Relaxed structures: amorphous SiO2/HfO2 with an oxide layer of 75% Mo and 25% Al

Each slab has the added oxide between SiO2 below and HfO2 above. Learned potentials melted, quenched and relaxed it. DFT then relaxed only its middle, for up to 12 steps.

A slab (Al2Hf24Mo6O117Si24), relaxed in r2SCAN:
173
Lattice="10.5 0 0 0 10.5 0 0 0 30" pbc="T T F"
O 1.498 8.148 5.058
O 4.139 8.991 5.188
O 9.318 9.075 5.16
O 6.758 9.815 5.427
O 3.448 6.298 5.478
Si 2.994 7.885 5.661
Si 0.307 8.926 5.849
O 0.81 10.486 5.952
Si 5.265 9.789 6.114
Si 8.231 9.89 6.086
O 5.073 0.924 6.288
O 8.931 0.849 6.477
O 4.364 3.748 6.518
O 0.397 2.699 6.73
Si 3.603 5.219 6.739
Si 0.012 1.104 6.84
Si 4.455 2.186 7.125
O 2.082 4.79 7.169
O 2.952 1.601 7.324
O 2.825 8.132 7.269
O 10.45 8.149 7.267
O 5.263 8.869 7.491
O 8.076 9.159 7.519
Si 1.056 3.74 7.839
O 4.382 6.175 7.846
O 8.307 6.559 7.938
Si 4.171 7.804 8.127
Si 9.045 8.014 8.097
O 0.596 0.721 8.339
O 5.297 2.321 8.524
O 6.665 4.502 8.639
O 10.365 4.466 8.645
Si 2.056 1.378 8.657
O 1.788 2.913 9.054
Si 7.586 5.731 9.163
Si 5.633 3.6 9.504
O 2.735 0.243 9.615
O 4.011 8.266 9.634
O 9.18 8.331 9.689
O 4.227 4.306 9.941
Si 10.202 4.927 10.202
O 6.821 6.723 10.178
O 8.626 5.158 10.276
Si 3.095 9.365 10.401
O 0.494 6.302 10.482
O 8.508 0.343 10.553
O 6.381 3.421 10.94
Si 8.61 9.231 10.908
O 1.902 8.447 10.964
O 0.026 3.86 11.344
Si 3.46 4.386 11.387
O 2.489 3.104 11.486
O 2.784 5.852 11.523
Si 1.564 6.944 11.516
O 0.478 1.338 11.569
O 7.303 8.572 11.634
O 4.064 9.892 11.588
Si 9.538 0.649 11.832
Si 7.273 6.926 11.791
Si 1.017 2.798 12.034
O 9.735 9.535 12.081
Si 6.073 4.214 12.357
O 6.261 5.825 12.412
O 4.485 4.094 12.605
O 6.123 1.097 12.695
O 8.743 1.517 12.928
O 8.503 6.763 12.888
O 1.012 7.141 13.019
Mo 4.686 0.062 13.161
O 6.992 3.464 13.438
Si 7.313 1.878 13.593
O 1.101 2.89 13.641
O 3.624 1.089 13.94
O 9.971 4.912 13.941
O 2.852 8.908 13.957
O 5.455 9.392 14.243
Si 9.042 6.187 14.336
Mo 1.333 8.305 14.515
O 0.396 9.693 14.598
O 7.129 1.378 15.072
Mo 0.187 3.609 15.122
O 9.197 2.886 15.32
O 7.836 5.679 15.349
O 9.976 7.154 15.264
Al 5.343 9.529 15.998
O 0.558 4.915 16.32
O 1.771 7.674 16.263
O 0.977 2.308 16.407
O 5.355 4.588 16.353
O 5.037 0.677 16.513
O 7.016 9.564 16.553
O 4.264 8.472 16.724
Mo 6.879 5.046 16.885
O 9.229 0.82 17.05
Hf 7.157 1.173 17.038
O 7.715 3.531 17.106
O 6.649 7.07 17.223
O 1.553 10.393 17.176
Hf 0.293 6.727 17.302
Mo 0.358 1.104 17.648
O 9.119 7.856 17.818
Al 4.343 1.418 17.91
Hf 2.865 8.858 17.981
Mo 7.459 8.411 18.08
O 5.945 2.192 18.277
O 3.458 2.823 18.436
O 1.019 8.06 18.647
O 3.639 0.107 18.863
O 6.6 5.096 18.901
O 0.615 5.305 18.922
O 7.255 10.328 18.865
O 0.284 2.459 18.963
O 0.098 0.012 19.32
Hf 1.937 3.653 19.519
O 3.598 7.941 19.5
Hf 5.21 3.686 19.57
O 3.605 4.969 19.711
O 7.07 7.858 19.679
Hf 0.269 8.688 20.474
O 5.208 1.867 20.643
O 9.343 7.283 20.591
O 8.515 1.904 20.744
O 2.036 1.952 20.725
Hf 6.95 0.627 20.785
Hf 3.552 0.536 20.887
Hf 10.33 1.216 20.92
Hf 10.475 5.695 20.881
Hf 7.009 6.061 20.888
Hf 3.501 6.611 20.906
O 1.482 7.175 21.146
O 5.745 4.439 21.298
O 1.612 4.469 21.322
O 8.745 4.785 21.336
O 1.805 9.874 21.326
O 9.133 9.939 21.318
O 5.364 6.993 21.354
O 5.319 9.964 21.359
O 0.093 0.57 22.978
O 3.578 0.563 22.972
O 7.098 0.565 22.977
O 0.095 5.819 22.973
O 3.594 5.815 22.976
O 7.076 5.818 22.978
O 0.088 3.296 23.175
O 3.587 3.286 23.159
O 7.083 3.292 23.165
O 0.093 8.542 23.165
O 3.591 8.538 23.167
O 7.095 8.542 23.175
Hf 1.841 4.409 23.456
Hf 5.333 4.412 23.46
Hf 8.835 4.407 23.458
Hf 1.842 9.66 23.458
Hf 5.341 9.653 23.457
Hf 8.845 9.661 23.464
Hf 0.089 1.823 24.561
Hf 3.585 1.823 24.554
Hf 7.086 1.825 24.556
Hf 0.093 7.076 24.556
Hf 3.59 7.072 24.56
Hf 7.089 7.071 24.562
O 1.837 0.531 24.933
O 5.336 0.531 24.92
O 8.843 0.533 24.935
O 1.843 5.782 24.927
O 5.335 5.78 24.938
O 8.838 5.782 24.924
O 1.843 2.974 24.984
O 5.333 2.972 24.984
O 8.831 2.973 24.983
O 1.84 8.224 24.986
O 5.34 8.222 24.987
O 8.845 8.222 24.987

A slab (Al2Hf24Mo6O117Si24), relaxed in r2SCAN:
173
Lattice="10.5 0 0 0 10.5 0 0 0 30" pbc="T T F"
O 9.98 6.447 5.031
O 8.835 9.25 5.052
O 1.002 4.284 5.377
O 8.344 1.584 5.459
Si 9.176 7.733 5.67
O 4.013 0.08 5.833
O 3.7 4.014 5.795
O 8.813 4.104 5.773
O 5.351 8.254 5.826
O 2.123 1.965 5.898
Si 10.143 5.045 5.872
O 7.734 7.048 5.862
Si 8.335 0.041 5.981
O 6.27 3.27 6.043
Si 2.203 3.553 6.203
Si 7.845 2.907 6.294
O 1.362 9.98 6.257
O 6.756 10.362 6.32
O 5.545 5.747 6.413
Si 5.262 9.753 6.449
Si 2.582 0.539 6.485
Si 6.294 7.138 6.543
Si 5.084 4.227 6.611
O 10.095 8.07 6.966
O 9.394 0.018 7.236
Si 0.196 9.522 7.322
O 10.331 5.324 7.474
O 1.98 3.914 7.791
O 7.871 2.614 7.909
O 4.989 9.603 8.036
O 2.798 0.661 8.085
O 6.611 7.559 8.09
O 4.756 4.007 8.181
Si 0.583 4.335 8.521
O 10.26 2.956 8.693
O 0.914 9.46 8.771
Si 5.845 8.627 9.017
Si 8.847 2.319 9.177
Si 2.008 0.049 9.383
Si 4.747 4.45 9.782
O 0.716 5.271 9.761
O 9.113 0.85 9.867
O 4.755 7.921 9.952
O 6.868 9.362 10.039
O 1.426 1.314 10.224
O 6.275 4.965 10.228
O 3.552 5.532 10.177
O 8.115 3.083 10.381
O 2.877 9.704 10.446
O 4.369 3.188 10.77
Si 7.596 4.433 11.068
Si 3.947 8.708 11.112
Si 0.097 5.077 11.232
O 8.975 5.356 11.18
Si 9.145 0.351 11.431
Si 1.052 2.051 11.633
O 0.374 3.519 11.573
Si 2.83 5.991 11.617
Si 6.64 9.606 11.646
O 9.537 9.279 11.809
O 1.21 6.03 11.937
O 5.034 9.649 11.91
O 7.585 0.408 11.986
O 3.298 7.508 11.965
O 10.309 1.164 12.23
Si 3.742 3.278 12.29
O 2.469 2.257 12.421
O 7.142 4.07 12.558
O 3.345 4.823 12.614
O 7.205 8.392 12.579
O 9.671 6.865 13.302
O 4.871 2.982 13.399
Mo 8.948 8.36 13.379
Si 6.274 3.667 13.854
O 6.162 5.162 14.595
O 2.48 7.964 14.613
O 9.843 9.32 14.581
O 6.955 2.623 14.809
O 0.558 1.412 14.988
O 7.741 7.641 14.99
O 4.97 7.592 15.484
Mo 6.392 6.671 15.618
O 8.49 0.606 15.834
Mo 10.278 0.306 15.965
O 0.559 4.185 16.001
Mo 2.751 8.627 16.127
O 4.02 9.968 16.21
Al 7.522 2.01 16.283
O 4.984 3.865 16.499
O 1.19 9.489 16.47
O 8.528 3.349 16.916
Mo 9.953 4.437 17.238
O 9.623 6.169 17.339
Al 4.693 0.555 17.364
O 6.297 1.307 17.423
O 6.594 6.366 17.35
O 2.912 7.401 17.411
O 10.345 1.043 17.593
O 3.395 1.814 17.586
Mo 4.016 3.607 17.84
O 2.684 4.733 17.837
O 0.282 4.436 18.909
O 4.839 5.007 19.078
O 4.682 10.448 19.07
O 8.163 5.063 19.34
Hf 3.102 6.45 19.291
O 8.257 10.36 19.317
O 8.285 2.325 19.447
O 4.785 2.551 19.402
O 4.808 7.576 19.355
O 8.215 7.603 19.395
O 1.342 10.216 19.374
O 1.287 2.224 19.53
Hf 6.553 6.337 19.545
O 1.191 7.231 19.456
Hf 6.645 1.108 19.602
Hf 9.832 6.319 19.617
Hf 10.028 0.989 19.658
Hf 2.899 1.02 19.77
O 2.837 4.844 20.655
Hf 1.119 3.703 20.861
Hf 8.217 3.738 20.886
Hf 1.253 8.826 20.853
Hf 4.764 8.945 20.863
Hf 8.235 8.989 20.87
Hf 4.715 3.832 20.954
O 6.431 10.138 21.018
O 6.412 4.93 21.1
O 10.027 10.066 21.111
O 9.981 4.936 21.176
O 3.037 7.546 21.218
O 3.07 10.073 21.164
O 9.97 2.345 21.328
O 6.463 2.364 21.3
O 6.491 7.6 21.305
O 9.95 7.597 21.308
O 3.049 2.348 21.358
O 1.231 3.476 22.981
O 4.729 3.474 22.984
O 8.234 3.479 22.986
O 1.235 8.725 22.993
O 4.744 8.728 22.991
O 8.24 8.73 22.996
O 1.236 0.951 23.175
O 4.735 0.952 23.181
O 8.236 0.956 23.188
O 1.236 6.204 23.179
O 4.735 6.205 23.179
O 8.235 6.206 23.186
Hf 2.985 2.07 23.465
Hf 6.484 2.07 23.472
Hf 9.987 2.071 23.469
Hf 2.986 7.321 23.474
Hf 6.487 7.322 23.478
Hf 9.987 7.324 23.479
Hf 1.233 4.734 24.564
Hf 4.732 4.735 24.565
Hf 8.234 4.735 24.57
Hf 1.238 9.988 24.571
Hf 4.737 9.986 24.573
Hf 8.237 9.988 24.577
O 2.982 3.445 24.934
O 6.483 3.445 24.939
O 9.984 3.446 24.938
O 2.989 8.696 24.943
O 6.487 8.698 24.948
O 2.984 0.638 24.997
O 6.484 0.638 25.002
O 9.991 0.639 24.998
O 2.984 5.884 24.995
O 6.481 5.884 25.001
O 9.986 5.885 24.999
O 9.987 8.697 24.951

A slab (Al2Hf24Mo6O117Si24), relaxed in r2SCAN:
173
Lattice="10.5 0 0 0 10.5 0 0 0 30" pbc="T T F"
O 6.786 10.088 5.181
O 1.712 0.873 5.31
O 9.535 0.22 5.387
O 4.285 0.281 5.375
O 4.627 8.132 5.441
O 7.779 2.079 5.741
O 3.583 2.873 5.733
O 4.343 5.45 5.688
O 2.183 6.984 5.756
Si 5.308 9.598 5.792
Si 8.001 0.454 5.919
Si 3.167 1.306 5.942
Si 0.483 0.132 6.121
O 9.868 6.897 6.066
Si 3.774 6.914 6.152
O 8.024 4.979 6.332
O 0.832 9.074 6.395
Si 4.42 4.039 6.516
Si 0.841 7.464 6.544
Si 7.532 3.424 6.665
O 5.934 3.531 6.723
Si 8.569 6.41 6.955
O 7.524 7.674 7.197
O 5.565 9.463 7.389
O 7.997 10.326 7.449
O 3.092 1.121 7.547
O 0.487 0.898 7.568
O 3.866 6.94 7.797
O 8.294 2.97 8.016
O 3.903 4.361 8.03
Si 7.041 9.083 7.951
O 1.005 6.893 8.068
Si 1.804 0.98 8.513
O 9.058 6.115 8.466
Si 3.947 5.738 8.903
Si 10.373 6.678 9.198
O 1.783 10.031 9.331
Si 7.708 2.828 9.546
O 7.33 8.856 9.487
O 1.811 2.175 9.573
O 6.139 2.297 9.581
O 10.214 8.19 9.78
O 2.742 5.917 9.945
O 5.213 5.993 9.895
O 8.407 1.617 10.337
O 0.28 5.552 10.282
Si 0.667 9.387 10.332
O 7.921 4.2 10.402
O 10.255 0.075 10.841
Si 5.784 1.537 10.993
Si 1.697 5.388 11.047
Si 7.028 9.123 11.032
O 6.312 0.024 11.129
Si 1.532 2.483 11.14
O 4.22 1.394 11.325
O 10.457 2.675 11.362
Si 5.404 6.476 11.444
Si 9.525 1.357 11.469
O 2.175 3.915 11.482
O 6.149 7.887 11.508
O 1.335 8.713 11.651
Si 7.783 4.791 11.908
O 8.337 9.024 12.021
O 1.931 1.272 12.142
O 6.432 2.476 12.113
O 8.727 6.158 12.065
O 6.272 5.333 12.156
O 3.578 9.511 12.341
O 1.655 6.319 12.363
O 4.109 6.822 12.37
Si 3.39 0.637 12.512
Mo 2.628 7.916 12.714
O 9.094 1.153 12.992
O 8.243 3.852 13.129
Mo 8.694 7.614 13.196
Mo 7.122 2.475 13.893
O 6.307 0.736 13.971
O 3.657 0.959 14.058
O 10.205 7.652 14.097
O 7.418 7.369 14.232
O 2.176 8.127 14.34
O 1.031 0.004 14.623
Al 9.838 0.909 14.63
O 6.001 3.393 14.712
O 8.281 1.975 15.245
Al 0.444 8.925 15.244
O 4.677 9.076 15.174
O 9.25 9.777 15.157
O 3.025 3.376 15.286
O 0.267 2.28 15.416
Mo 5.403 0.062 15.472
Hf 2.154 1.509 15.477
O 2.941 6.056 16.113
O 6.836 10.18 16.417
O 8.874 4.816 16.523
O 4.386 1.118 16.567
Mo 3.476 4.533 16.594
O 8.434 7.522 16.89
Hf 9.116 2.854 16.96
O 5.221 4.573 17.028
O 0.405 8.599 16.966
Hf 8.743 9.495 17.145
O 9.479 0.883 17.393
O 2.024 0.952 17.367
Si 8.664 6.077 17.484
O 2.562 3.849 18.002
O 5.608 7.725 18.148
O 0.111 2.995 18.324
O 7.793 2.993 18.508
O 10.016 6.122 18.501
Hf 3.751 1.287 18.681
O 7.545 5.812 18.662
O 2.004 6.351 18.792
Hf 0.567 1.052 18.852
O 7.564 9.566 18.871
Hf 5.97 4.313 18.964
Hf 0.616 7.87 19.068
O 10.242 9.711 19.103
O 4.834 10.216 19.093
O 4.985 2.645 19.198
Hf 0.949 4.633 19.203
Mo 5.74 8.688 19.512
O 4.669 5.468 19.733
O 2.219 1.184 19.944
O 9.711 4.434 20.45
O 9.576 7.779 20.425
O 9.792 1.238 20.462
Hf 8.366 2.651 20.476
Hf 8.538 6.052 20.479
Hf 3.165 6.433 20.506
Hf 8.665 9.836 20.516
O 4.519 8.012 20.605
O 1.746 7.979 20.74
O 7.099 4.429 20.831
O 7.101 8.11 20.843
O 7.298 0.973 20.892
O 1.926 4.73 20.864
O 8.298 2.777 22.547
O 3.047 6.279 22.549
O 8.296 6.276 22.547
O 3.047 9.778 22.549
O 8.296 9.775 22.548
O 3.047 2.781 22.55
O 0.518 2.777 22.746
O 5.769 2.776 22.744
O 0.519 6.278 22.744
O 5.768 6.276 22.743
O 0.519 9.778 22.745
O 5.768 9.777 22.743
Hf 1.631 1.028 23.034
Hf 6.881 1.026 23.029
Hf 1.631 4.529 23.033
Hf 6.882 4.526 23.03
Hf 1.633 8.028 23.032
Hf 6.881 8.027 23.03
Hf 4.296 2.776 24.135
Hf 9.544 2.776 24.133
Hf 4.295 6.276 24.133
Hf 9.544 6.276 24.133
Hf 4.295 9.776 24.134
Hf 9.545 9.775 24.134
O 2.997 1.03 24.508
O 8.247 1.029 24.505
O 2.997 4.533 24.509
O 8.247 4.528 24.506
O 2.998 8.029 24.508
O 8.247 8.027 24.505
O 0.189 1.026 24.557
O 5.44 1.026 24.556
O 0.188 4.527 24.555
O 5.44 4.525 24.555
O 0.189 8.027 24.557
O 5.441 8.026 24.553

A slab (Al2Hf24Mo6O117Si24), relaxed in r2SCAN:
173
Lattice="10.5 0 0 0 10.5 0 0 0 30" pbc="T T F"
O 10.209 9.089 5.2
O 7.659 10.104 5.191
O 9.969 1.146 5.288
O 5.818 1.536 5.305
O 5.078 9.391 5.265
O 4.571 6.675 5.381
O 2.568 8.235 5.401
O 1.618 2.688 5.551
Si 9.177 10.267 5.721
Si 6.171 0 5.766
O 4.926 4.071 5.752
O 2.42 5.132 5.792
O 7.561 3.459 5.94
Si 4.148 8.184 5.855
Si 1.2 8.951 5.915
O 1.77 10.483 5.926
Si 0.911 1.338 6.057
Si 6.017 2.934 6.144
Si 4.015 5.354 6.169
Si 1.333 4.062 6.385
O 10.188 4.301 6.392
Si 8.727 3.839 7.029
O 0.701 8.116 7.219
O 6.209 0.022 7.396
O 9.097 10.41 7.361
O 4.386 8.223 7.477
O 0.667 1.459 7.656
O 5.759 2.565 7.715
O 4.184 5.686 7.778
O 1.819 3.884 7.907
O 8.077 5.046 7.89
O 8.884 2.545 8.002
Si 9.695 1.157 8.247
Si 5.887 1.155 8.506
Si 4.749 7.035 8.538
O 6.361 6.863 8.748
Si 0.97 7.788 8.753
O 1.398 6.232 8.963
Si 7.335 5.633 9.194
O 2.154 8.815 9.168
O 4.538 0.752 9.305
Si 1.736 4.68 9.287
O 7.032 1.296 9.656
O 9.846 0.743 9.777
O 10.255 8.111 9.781
O 6.351 4.639 10.038
O 4.103 7.417 10.009
O 3.102 4.479 10.136
O 0.567 3.953 10.155
O 8.563 5.957 10.205
Si 2.935 8.448 10.542
Si 4.236 0.686 10.903
O 3.449 9.817 11.226
Si 6.989 1.371 11.287
O 3.475 2.062 11.282
Si 9.836 0.676 11.383
Si 0.124 8.214 11.371
Si 3.357 3.666 11.521
O 1.731 7.833 11.503
Si 6.316 4.346 11.639
O 5.629 0.626 11.741
Si 0.476 3.57 11.734
Si 8.847 5.786 11.793
O 8.3 0.674 11.89
O 0.094 2.001 11.948
O 6.972 2.884 11.851
O 10.46 9.757 11.871
O 4.755 4.266 12.14
O 9.663 7.16 12.182
O 9.802 4.553 12.281
O 1.964 3.845 12.384
O 7.332 5.424 12.387
O 3.737 7.519 13.487
O 7.958 8.823 13.607
O 3.528 1.724 14.247
O 1.278 6.815 14.79
Mo 2.767 7.853 14.825
O 2.313 9.599 14.976
O 7.833 2.306 15.093
O 5.22 9.399 15.109
Mo 8.538 8.954 15.164
O 10.195 9.489 15.159
O 5.986 6.167 15.407
O 5.313 3.621 15.487
O 8.899 6.999 15.607
Mo 3.794 2.286 15.79
O 7.708 10.457 15.811
O 0.527 1.558 16.029
O 2.658 3.636 16.067
Mo 6.84 3.041 16.207
O 0.099 4.548 16.269
O 3.609 7.428 16.344
O 5.57 1.37 16.366
O 7.881 4.572 16.494
Mo 7.212 6.46 16.487
Mo 5.892 10.007 16.527
Al 0.926 3.11 16.598
Hf 0.264 6.434 16.559
O 7.089 8.287 16.603
Hf 1.146 10.29 16.559
O 3.024 1.031 16.875
O 1.155 8.226 17.201
O 4.73 9.386 17.755
O 10.063 10.32 18.043
O 6.951 2.717 18.113
O 6.707 6.025 18.198
O 9.394 6.244 18.183
O 1.528 3.022 18.277
O 1.58 6.042 18.262
Hf 2.961 7.892 18.327
O 7.028 10.186 18.285
O 4.088 2.746 18.438
O 9.417 2.776 18.434
O 4.093 6.178 18.493
O 2.235 10.017 18.524
Hf 8.425 4.544 18.739
Hf 8.543 0.97 18.764
Hf 3.046 4.488 18.823
Al 3.119 1.133 18.869
O 4.607 0.831 19.85
Hf 0.547 9.76 19.834
Hf 5.635 2.706 19.884
Hf 5.563 6.392 19.937
Hf 0.271 6.5 19.886
O 4.457 8.15 19.907
Hf 5.826 9.651 19.864
Hf 0.415 2.803 19.954
O 9.846 8.217 20.025
O 9.835 4.622 20.149
O 4.603 4.472 20.204
O 1.845 7.943 20.191
O 9.851 0.973 20.283
O 7.144 1.147 20.342
O 1.93 1.28 20.269
O 7.119 4.444 20.262
O 6.937 7.966 20.349
O 1.867 4.458 20.401
O 0.7 2.79 21.986
O 5.95 2.792 21.99
O 0.705 6.293 21.988
O 5.953 6.291 21.989
O 0.703 9.795 21.988
O 5.953 9.793 21.99
O 3.228 2.792 22.188
O 8.479 2.791 22.185
O 3.232 6.29 22.186
O 8.481 6.291 22.183
O 3.231 9.792 22.186
O 8.48 9.792 22.192
Hf 2.117 1.04 22.471
Hf 7.368 1.041 22.475
Hf 2.118 4.541 22.473
Hf 7.367 4.541 22.472
Hf 2.12 8.041 22.472
Hf 7.369 8.041 22.474
Hf 4.703 2.791 23.577
Hf 9.955 2.79 23.573
Hf 4.705 6.29 23.576
Hf 9.954 6.29 23.573
Hf 4.705 9.791 23.575
Hf 9.957 9.79 23.577
O 0.753 1.042 23.945
O 6.001 1.043 23.948
O 0.75 4.541 23.943
O 6.001 4.54 23.946
O 0.752 8.043 23.944
O 6.002 8.039 23.946
O 3.56 1.042 23.999
O 8.811 1.043 24.001
O 3.559 4.542 24.001
O 8.809 4.541 23.996
O 3.561 8.042 23.998
O 8.811 8.038 24

A slab (Al2Hf24Mo6O117Si24), relaxed in r2SCAN:
173
Lattice="10.5 0 0 0 10.5 0 0 0 31" pbc="T T F"
O 7.376 3.233 5.323
O 6.539 0.26 5.731
Si 7.037 1.801 6.108
O 9.09 5.178 6.223
O 6.461 5.6 6.277
Si 7.638 4.477 6.364
O 8.537 1.467 6.636
O 4.227 7.091 6.737
O 10.352 9.984 6.692
O 5.668 2.308 6.848
O 6.605 8.215 6.795
O 0.634 2.072 6.916
Si 6.073 9.755 6.947
O 10.481 7.232 6.951
Si 5.798 6.813 7.106
O 4.453 9.65 7.084
Si 9.944 0.983 7.222
O 2.06 8.692 7.218
O 3.15 3.108 7.313
O 0.946 4.693 7.325
Si 10.15 5.696 7.348
Si 0.469 8.68 7.468
Si 3.575 8.362 7.554
Si 1.544 3.213 7.654
O 7.687 3.846 7.862
Si 4.573 2.698 7.974
O 6.627 10.364 8.363
O 5.784 6.479 8.713
O 9.738 0.863 8.823
O 9.519 5.755 8.841
O 4.537 1.378 8.93
O 5.279 3.87 8.888
O 3.736 7.984 9.143
O 0.088 8.867 9.05
O 1.504 2.949 9.242
Si 6.876 3.673 9.246
Si 5.978 0.838 9.495
O 6.965 2.116 9.737
Si 4.754 6.958 9.847
Si 10.335 10.286 9.887
O 1.262 0.455 10.331
O 7.61 4.629 10.319
Si 8.957 5.548 10.325
O 4.02 5.698 10.519
Si 1.659 2.011 10.571
O 5.661 0.08 10.874
O 8.606 7.001 10.937
O 5.402 7.808 11.055
O 9.395 10.181 11.201
O 3.107 2.055 11.287
O 10.108 4.992 11.304
O 0.679 2.713 11.642
O 2.13 5.056 12.084
Si 3.746 5.281 12.062
Si 0.71 4.239 12.192
O 2.991 8.487 12.336
Si 4.598 8.013 12.444
Si 5.792 0.193 12.491
O 4.495 3.916 12.47
Si 8.932 7.341 12.48
Si 3.763 2.481 12.718
O 0.053 7.726 12.662
Si 8.68 10.179 12.699
O 7.331 0.572 12.768
O 8.131 8.653 12.887
O 4.37 6.488 13.001
O 4.846 1.353 13.093
O 5.326 9.259 13.155
O 8.562 6.077 13.397
Mo 1.608 8.182 13.53
O 0.429 4.108 13.769
O 9.631 0.046 13.897
O 2.684 2.706 13.895
O 2.017 6.925 14.539
O 1.465 9.591 14.56
Si 1.34 3.154 14.731
Al 0.196 0.24 15.238
O 0.641 1.869 15.285
Mo 8.199 5.849 15.25
O 6.459 5.35 15.52
O 9.213 4.665 15.905
O 1.743 4.091 16.017
O 8.575 7.325 15.991
O 4.163 9.659 16.787
O 0.101 10.225 16.911
Al 5.796 4.814 17.048
O 4.305 3.861 17.089
O 7.028 3.597 17.548
O 1.547 7.964 17.455
Mo 2.609 3.935 17.631
O 5.646 6.066 18.157
Mo 0.695 9.156 18.266
Mo 4.429 9.846 18.449
O 2.224 2.487 18.512
O 5.266 0.919 18.643
O 2.315 5.333 18.59
O 9.583 8.379 18.612
O 9.013 5.382 18.68
O 2.379 10.172 18.776
Mo 8.117 3.86 18.922
O 5.707 8.696 18.858
O 9.448 2.669 19.007
Hf 5.643 6.822 19.928
Hf 9.507 6.947 20.063
O 3.74 7.842 20.137
O 0.936 7.969 20.138
O 7.097 4.857 20.206
O 0.298 10.472 20.168
O 7.412 2.473 20.276
O 7.572 7.479 20.342
Hf 2.266 1.1 20.375
O 4.1 10.398 20.539
O 4.136 5.393 20.553
O 0.458 5.492 20.573
O 7.549 10.498 20.596
Hf 2.33 6.447 20.723
Hf 5.735 1.204 20.822
Hf 9.232 1.272 20.76
O 3.791 2.4 20.808
O 0.887 2.381 21.058
O 5.701 7.932 21.908
O 9.413 7.997 21.863
Hf 7.5 8.935 21.879
Hf 0.57 9.161 21.905
Hf 7.435 3.923 22.01
Hf 4.21 4.007 21.985
Hf 0.303 4.055 21.991
Hf 4.002 8.968 21.962
O 9.147 2.728 22.117
O 2.199 0.011 22.242
O 5.82 2.655 22.233
O 2.275 4.927 22.344
O 2.264 7.81 22.282
O 9.122 5.205 22.415
O 5.751 10.418 22.435
O 9.412 10.497 22.414
O 5.822 5.178 22.501
O 0.514 4.025 24.079
O 4.008 4.026 24.078
O 7.511 4.03 24.073
O 0.508 9.276 24.076
O 4.017 9.278 24.074
O 7.507 9.278 24.076
O 0.51 1.301 24.276
O 4.013 1.302 24.269
O 7.511 1.306 24.26
O 0.513 6.551 24.271
O 4.011 6.553 24.267
O 7.51 6.554 24.269
Hf 2.26 0.189 24.559
Hf 5.763 0.186 24.558
Hf 9.258 0.189 24.56
Hf 2.262 5.436 24.564
Hf 5.76 5.438 24.559
Hf 9.261 5.44 24.559
Hf 0.511 2.774 25.663
Hf 4.013 2.771 25.661
Hf 7.511 2.773 25.655
Hf 0.511 8.023 25.659
Hf 4.012 8.023 25.659
Hf 7.51 8.023 25.66
O 2.26 4.064 26.037
O 5.759 4.063 26.029
O 9.259 4.066 26.03
O 2.261 9.316 26.028
O 5.76 9.315 26.034
O 9.256 9.316 26.031
O 2.263 1.623 26.087
O 5.765 1.622 26.084
O 9.256 1.625 26.086
O 2.263 6.875 26.087
O 5.76 6.872 26.086
O 9.261 6.874 26.085
